Relaxed crystal structures

NaSmS2 (R-3m), relaxed in r2SCAN:
{"group": "R-3m", "cell": {"a": 4.064, "c": 19.905}, "sites": [["Na", "3a", 0, 0, 0], ["Sm", "3b", 0, 0, 0.5], ["S", "6c", 0, 0, 0.2442]]}

NaHF2 (R-3m), relaxed in r2SCAN:
{"group": "R-3m", "cell": {"a": 3.427, "c": 13.712}, "sites": [["Na", "3a", 0, 0, 0], ["H", "3b", 0, 0, 0.5], ["F", "6c", 0, 0, 0.4172]]}

NaAgF2 (R-3m), relaxed in r2SCAN:
{"group": "R-3m", "cell": {"a": 3.248, "c": 17.486}, "sites": [["Na", "3a", 0, 0, 0], ["Ag", "3b", 0, 0, 0.5], ["F", "6c", 0, 0, 0.2598]]}

NaAgF2 (R-3m), relaxed in r2SCAN:
{"group": "R-3m", "cell": {"a": 3.243, "c": 19.721}, "sites": [["Na", "3a", 0, 0, 0], ["Ag", "3b", 0, 0, 0.5], ["F", "6c", 0, 0, 0.3961]]}

NaAuF2 (R-3m), relaxed in r2SCAN:
{"group": "R-3m", "cell": {"a": 3.266, "c": 19.411}, "sites": [["Na", "3a", 0, 0, 0], ["Au", "3b", 0, 0, 0.5], ["F", "6c", 0, 0, 0.3954]]}

NaAgF2 (P63/mmc), relaxed in r2SCAN:
{"group": "P6_3/mmc", "cell": {"a": 3.234, "c": 11.661}, "sites": [["Na", "2a", 0, 0, 0], ["Ag", "2c", "1/3", "2/3", 0.25], ["F", "4f", "1/3", "2/3", 0.6105]]}

NaAgF2 (P3m1), relaxed in r2SCAN:
{"group": "P3m1", "cell": {"a": 3.214, "c": 6.28}, "sites": [["Na", "1a", 0, 0, 0], ["F", "1b", "1/3", "2/3", 0.2211], ["Ag", "1c", "2/3", "1/3", 0.4758], ["F", "1c", "2/3", "1/3", 0.8137]]}
